RaAgSH (P4/nmm)

This crystal was derived from RaAgSF (P4/nmm; itself a constructed crystal) by replacing F by H.

Method
The geometry is from r2SCAN (VASP, 520 eV cutoff) under symmetry constraints. Values from the hybrid HSE06 (VASP), PBEsol (VASP) and the machine-learned potential PET-MAD-S 1.6 follow a separate relaxation.

Computing times, on virtual CPUs of a shared Intel Xeon server
Method | k-points | One run
r2SCAN (VASP) | 6×6×3 | 4.8 min on 1 CPU
PBEsol (VASP) | 6×6×3 | 1.8 min on 1 CPU
rSCAN (VASP) | 6×6×3 | 4.2 min on 2 CPUs
TASK (VASP) | 6×6×3 | 4.2 min on 1 CPU
HSE06 (VASP) | 4×4×2 | 2.7 min on 16 CPUs
PET-MAD-S 1.6 | n/a | under 1 s on 1 CPU
One run is the wall time to compute the 8-atom cell from scratch, at fixed geometry with those k-points, plus any analysis of its bands, orbitals and charges, which differs between methods. Semilocal runs correct the energies, forces and stresses of HSE06 (VASP) for a coarse k-mesh, and a single run's time leaves them out.

Spin-orbit coupling is left out of the properties listed below, though the crystal holds Ra. The formation energy's elemental references include the S8 molecule. The HSE06 k-mesh is coarse, which can put its gap about 0.05 eV off.

Structure
{"space_group": "P4/nmm (No. 129, origin choice 1)", "abc_angstrom": [4.34, 4.34, 9.514], "angles": [90, 90, 90], "sites": [["H", "2b", 0, 0, 0.5], ["S", "2c", 0, 0.5, 0.1674], ["Ag", "2a", 0, 0, 0], ["Ra", "2c", 0.5, 0, 0.3264]]}

Ra has 4 H at 2.73 Å.

Properties
Property | r2SCAN | HSE06 | PBEsol | PET-MAD-S 1.6
Band gap (eV) | 1.82 | 2.40 | 1.38 | n/a
Formation energy (eV/atom) | −0.868 | −0.805 | −0.739 | −0.864
Volume per atom (Å³) | 22.40 | 22.39 | 21.23 | 23.00
Mean static permittivity | n/a | n/a | 16.0 | n/a
Bulk modulus (GPa) | 45 | n/a | 49 | 44
Harmonic-mean electron mass (m_e) | 0.269 | 0.259 | 0.223 | n/a
Harmonic-mean hole mass (m_e) | 0.90 | 0.87 | 0.73 | n/a
Mean electronic permittivity | n/a | n/a | 6.48 | n/a
Shear modulus (GPa) | 22 | n/a | 23 | 17

In r2SCAN the gap is direct; the valence edge is mainly S p and Ag d; the conduction edge is mainly Ag s and S s.

Stability
At 0 K, PBEsol finds no imaginary vibration at the zone centre.